Relaxed structures: Fm-3m Co2FeGa(100) on Fm-3m Cu(100)

2 cells of Co2FeGa(100) on 5 of Cu(100), with [010] along [01-3]; the film is strained by −0.2% and −0.2% in the plane and +0.2% along its normal. The learned potential PET-MAD placed the film on the substrate, for up to three pairs of terminations. DFT then relaxed up to 6 Å on each side of the interface, with the rest of the substrate held and the rest of the film rigid, and the same atoms of each slab alone.

The interface (20 Co, 35 Cu, 10 Fe and 10 Ga atoms), relaxed in r2SCAN+rVV10:
75
Lattice="2.5239 5.0479 0 -5.0479 2.5239 0 0 0 38.4" pbc="T T F"
Cu -2.524 2.523 6.538
Cu 0 2.523 6.538
Cu -2.524 5.047 6.538
Cu 0 5.047 6.538
Cu -2.524 7.57 6.538
Cu -1.263 1.261 8.256
Cu -3.787 3.784 8.256
Cu -1.263 3.784 8.256
Cu 1.261 3.784 8.256
Cu -1.263 6.308 8.256
Cu 0.001 0.001 10.034
Cu -2.523 2.525 10.034
Cu 0.001 2.525 10.034
Cu -2.523 5.049 10.034
Cu 0.001 5.049 10.034
Cu -1.262 1.262 11.788
Cu -3.786 3.786 11.788
Cu -1.262 3.786 11.788
Cu 1.262 3.786 11.788
Cu -1.262 6.31 11.788
Cu 0 0 13.583
Cu -2.527 2.537 13.555
Cu -0.013 2.521 13.557
Cu 0.002 5.033 13.557
Cu -2.51 5.05 13.555
Cu -1.303 1.284 15.317
Cu 1.243 3.745 15.318
Cu -3.76 3.825 15.319
Cu -1.223 6.287 15.32
Cu -1.265 3.785 15.382
Cu -0.001 0.004 16.889
Cu -0.076 2.449 17.151
Cu -2.602 2.597 17.168
Cu 0.077 4.963 17.155
Cu -2.441 5.128 17.172
Fe -1.264 3.752 19.169
Ga -3.796 5.004 19.168
Ga -0.008 6.279 19.169
Fe -2.535 7.532 19.257
Co -0.633 1.868 20.565
Co -3.15 3.113 20.563
Co 0.612 4.386 20.563
Co -1.908 5.629 20.562
Ga -1.27 3.749 22.034
Fe -3.794 5.011 22.03
Fe -0.008 6.273 22.029
Ga -2.531 7.535 22.026
Co -0.639 1.853 23.429
Co -3.165 3.118 23.429
Co 0.626 4.381 23.429
Co -1.901 5.644 23.429
Fe -1.27 3.749 24.854
Ga -3.794 5.011 24.854
Ga -0.008 6.273 24.854
Fe -2.532 7.535 24.854
Co -0.639 1.856 26.27
Co -3.163 3.118 26.27
Co 0.623 4.38 26.27
Co -1.901 5.642 26.27
Ga -1.27 3.749 27.686
Fe -3.794 5.011 27.686
Fe -0.008 6.273 27.686
Ga -2.532 7.535 27.686
Co -0.639 1.856 29.102
Co -3.163 3.118 29.102
Co 0.623 4.38 29.102
Co -1.901 5.642 29.102
Fe -1.27 3.749 30.517
Ga -3.794 5.011 30.517
Ga -0.008 6.273 30.517
Fe -2.532 7.535 30.517
Co -0.639 1.856 31.933
Co -3.163 3.118 31.933
Co 0.623 4.38 31.933
Co -1.901 5.642 31.933

The strained slab of Fm-3m Co2FeGa(100) alone (20 Co, 10 Fe and 10 Ga atoms), relaxed in r2SCAN+rVV10:
40
Lattice="2.5239 5.0479 0 -5.0479 2.5239 0 0 0 25.92" pbc="T T F"
Ga -3.793 5.01 6.566
Ga -0.007 6.272 6.566
Fe -1.27 3.747 6.658
Fe -2.532 7.533 6.658
Co -0.638 1.855 7.936
Co -3.163 3.117 7.936
Co 0.623 4.379 7.936
Co -1.9 5.641 7.936
Ga -1.27 3.748 9.428
Fe -3.793 5.01 9.442
Fe -0.008 6.272 9.442
Ga -2.532 7.533 9.428
Co -0.639 1.855 10.822
Co -3.163 3.117 10.822
Co 0.623 4.379 10.822
Co -1.901 5.641 10.822
Fe -1.27 3.748 12.252
Ga -3.794 5.01 12.252
Ga -0.008 6.272 12.252
Fe -2.532 7.534 12.252
Co -0.639 1.855 13.668
Co -3.163 3.117 13.668
Co 0.623 4.379 13.668
Co -1.901 5.641 13.668
Ga -1.27 3.748 15.084
Fe -3.794 5.01 15.084
Fe -0.008 6.272 15.084
Ga -2.532 7.534 15.084
Co -0.639 1.855 16.5
Co -3.163 3.117 16.5
Co 0.623 4.379 16.5
Co -1.901 5.641 16.5
Fe -1.27 3.748 17.915
Ga -3.794 5.01 17.915
Ga -0.008 6.272 17.915
Fe -2.532 7.534 17.915
Co -0.639 1.855 19.331
Co -3.163 3.117 19.331
Co 0.623 4.379 19.331
Co -1.901 5.641 19.331

The interface (20 Co, 35 Cu, 10 Fe and 10 Ga atoms), relaxed in r2SCAN+rVV10:
75
Lattice="2.5239 5.0479 0 -5.0479 2.5239 0 0 0 38.4" pbc="T T F"
Cu -2.524 2.523 6.577
Cu 0 2.523 6.577
Cu -2.524 5.047 6.577
Cu 0 5.047 6.577
Cu -2.524 7.57 6.577
Cu -1.263 1.261 8.296
Cu -3.787 3.784 8.296
Cu -1.263 3.784 8.296
Cu 1.261 3.784 8.296
Cu -1.263 6.308 8.296
Cu 0.001 0.001 10.073
Cu -2.523 2.525 10.073
Cu 0.001 2.525 10.073
Cu -2.523 5.049 10.073
Cu 0.001 5.049 10.073
Cu -1.262 1.262 11.827
Cu -3.786 3.786 11.827
Cu -1.262 3.786 11.827
Cu 1.262 3.786 11.827
Cu -1.262 6.31 11.827
Cu -2.518 2.523 13.607
Cu -0.007 2.523 13.614
Cu 2.521 5.044 13.608
Cu -2.526 5.056 13.614
Cu -0.004 5.052 13.589
Cu -1.28 1.232 15.39
Cu -3.782 3.775 15.36
Cu -1.258 3.813 15.378
Cu 1.226 3.808 15.379
Cu -1.238 6.314 15.388
Cu -0.033 2.424 17.108
Cu -2.63 5.122 17.109
Cu -2.432 2.633 17.168
Cu -2.442 7.523 17.157
Cu -0.058 5.046 17.26
Co -1.003 0.891 19.036
Co 0.537 3.448 19.122
Co -0.891 6.742 19.07
Co -1.764 4.459 19.151
Fe -3.914 3.884 20.431
Ga -1.419 2.615 20.621
Ga -2.677 6.432 20.6
Fe -0.102 5.16 20.703
Co -0.729 0.759 21.999
Co -3.319 2.021 21.992
Co 0.516 3.231 21.987
Co -2.048 4.506 21.983
Fe -1.397 2.63 23.424
Ga -3.913 3.893 23.442
Ga -0.132 5.151 23.416
Fe -2.658 6.413 23.424
Co -0.764 0.736 24.834
Co -3.288 1.998 24.834
Co 0.498 3.26 24.834
Co -2.026 4.522 24.834
Ga -1.395 2.629 26.249
Fe -3.919 3.891 26.249
Fe -0.133 5.153 26.249
Ga -2.657 6.415 26.249
Co -0.764 0.736 27.665
Co -3.288 1.998 27.665
Co 0.498 3.26 27.665
Co -2.026 4.522 27.665
Fe -1.395 2.629 29.081
Ga -3.919 3.891 29.081
Ga -0.133 5.153 29.081
Fe -2.657 6.415 29.081
Co -0.764 0.736 30.497
Co -3.288 1.998 30.497
Co 0.498 3.26 30.497
Co -2.026 4.522 30.497
Ga -1.395 2.629 31.913
Fe -3.919 3.891 31.913
Fe -0.133 5.153 31.913
Ga -2.657 6.415 31.913

The strained slab of Fm-3m Co2FeGa(100) alone (20 Co, 10 Fe and 10 Ga atoms), relaxed in r2SCAN+rVV10:
40
Lattice="2.5239 5.0479 0 -5.0479 2.5239 0 0 0 25.92" pbc="T T F"
Co -0.78 0.739 6.49
Co -3.304 2.001 6.49
Co 0.482 3.263 6.49
Co -2.042 4.525 6.49
Ga -1.411 2.632 7.977
Fe -3.935 3.894 8.048
Fe -0.149 5.156 8.048
Ga -2.673 6.418 7.977
Co -0.78 0.739 9.414
Co -3.304 2.001 9.414
Co 0.482 3.263 9.414
Co -2.042 4.525 9.414
Fe -1.411 2.632 10.841
Fe -2.673 6.418 10.841
Ga -3.935 3.894 10.854
Ga -0.149 5.156 10.854
Co -0.78 0.739 12.252
Co -3.304 2.001 12.252
Co 0.482 3.263 12.252
Co -2.042 4.525 12.252
Ga -1.411 2.632 13.668
Fe -3.935 3.894 13.668
Fe -0.149 5.156 13.668
Ga -2.673 6.418 13.668
Co -0.78 0.739 15.084
Co -3.304 2.001 15.084
Co 0.482 3.263 15.084
Co -2.042 4.525 15.084
Fe -1.411 2.632 16.5
Ga -3.935 3.894 16.5
Ga -0.149 5.156 16.5
Fe -2.673 6.418 16.5
Co -0.78 0.739 17.915
Co -3.304 2.001 17.915
Co 0.482 3.263 17.915
Co -2.042 4.525 17.915
Ga -1.411 2.632 19.331
Fe -3.935 3.894 19.331
Fe -0.149 5.156 19.331
Ga -2.673 6.418 19.331
